Relaxed structures: Cmc21 Si2N2O(110) on P42/mnm SnO2(100)

3 cells of Si2N2O(110) on 5 of SnO2(100), with [001] along [010]; the film is strained by +2.4% and −2.0% in the plane and −0.7% along its normal. The learned potential PET-MAD placed the film on the substrate, for up to three pairs of terminations. DFT then relaxed up to 6 Å on each side of the interface, with the rest of the substrate held and the rest of the film rigid, and the same atoms of each slab alone.

The strained slab of Cmc21 Si2N2O(110) alone (48 N, 24 O and 48 Si atoms), relaxed in r2SCAN+rVV10:
120
Lattice="0 4.7519 0 -16.0241 0 0 0 0 30.24" pbc="T T F"
N -15.114 0.867 6.605
N -9.772 0.867 6.605
N -4.431 0.867 6.605
Si -15.49 2.363 7.03
Si -10.149 2.363 7.03
Si -4.808 2.363 7.03
O -11.638 2.938 7.153
O -6.297 2.938 7.153
O -0.955 2.938 7.153
N -14.284 3.27 7.767
N -8.942 3.27 7.767
N -3.601 3.27 7.767
Si -14.523 0.203 8.017
Si -9.181 0.203 8.018
Si -3.84 0.203 8.017
Si -12.801 2.55 8.27
Si -7.46 2.55 8.27
Si -2.119 2.55 8.27
N -12.994 0.88 8.56
N -7.652 0.88 8.561
N -2.311 0.88 8.561
O -15.646 0.399 9.228
O -10.305 0.4 9.228
O -4.963 0.4 9.228
Si -11.857 0.17 9.672
Si -6.516 0.17 9.672
Si -1.175 0.17 9.672
N -12.271 3.258 9.74
N -6.929 3.258 9.74
N -1.588 3.258 9.74
N -12.059 0.884 11.223
N -6.718 0.884 11.223
N -1.376 0.884 11.223
Si -12.45 2.543 11.296
Si -7.108 2.542 11.296
Si -1.767 2.542 11.296
O -13.97 2.8 11.815
O -8.629 2.8 11.815
O -3.288 2.8 11.815
N -11.305 3.261 12.377
N -5.963 3.261 12.377
N -0.622 3.261 12.377
Si -11.545 0.172 12.705
Si -6.204 0.172 12.705
Si -0.862 0.172 12.705
Si -15.163 2.545 12.896
Si -9.822 2.545 12.896
Si -4.48 2.545 12.896
N -15.404 0.883 13.224
N -10.063 0.883 13.224
N -4.721 0.883 13.224
O -12.733 0.428 13.793
O -7.391 0.428 13.793
O -2.05 0.428 13.793
Si -14.258 0.17 14.31
Si -8.917 0.17 14.31
Si -3.576 0.17 14.31
N -14.66 3.264 14.379
N -9.319 3.264 14.379
N -3.978 3.264 14.379
N -14.438 0.888 15.859
N -9.096 0.888 15.859
N -3.755 0.888 15.859
Si -14.832 2.547 15.929
Si -9.491 2.547 15.929
Si -4.15 2.547 15.929
O -11.014 2.8 16.452
O -5.673 2.8 16.452
O -0.331 2.8 16.452
N -13.69 3.261 17.015
N -8.348 3.261 17.015
N -3.007 3.261 17.015
Si -13.93 0.172 17.343
Si -8.589 0.172 17.343
Si -3.247 0.172 17.343
Si -12.207 2.545 17.534
Si -6.865 2.545 17.534
Si -1.524 2.545 17.534
N -12.448 0.883 17.862
N -7.106 0.883 17.862
N -1.765 0.883 17.862
O -15.118 0.428 18.431
O -9.777 0.428 18.431
O -4.435 0.428 18.431
Si -11.301 0.166 18.942
Si -5.959 0.166 18.942
Si -0.618 0.166 18.942
N -11.687 3.259 19.012
N -6.346 3.259 19.012
N -1.004 3.259 19.012
N -11.485 0.88 20.494
N -6.143 0.88 20.494
N -0.802 0.88 20.494
Si -11.888 2.544 20.562
Si -6.546 2.544 20.562
Si -1.205 2.544 20.562
O -13.435 2.79 21.016
O -8.094 2.79 21.016
O -2.753 2.79 21.016
N -10.747 3.252 21.666
N -5.406 3.252 21.666
N -0.064 3.252 21.666
Si -10.945 0.171 21.962
Si -5.603 0.171 21.962
Si -0.262 0.171 21.962
Si -14.568 2.574 22.216
Si -9.226 2.574 22.216
Si -3.885 2.574 22.216
N -14.799 0.889 22.451
N -9.458 0.889 22.451
N -4.117 0.889 22.451
O -12.112 0.556 23.076
O -6.771 0.556 23.076
O -1.429 0.556 23.076
Si -13.6 4.729 23.192
Si -8.259 4.729 23.192
Si -2.917 4.729 23.192
N -13.984 3.238 23.635
N -8.643 3.238 23.635
N -3.301 3.238 23.635
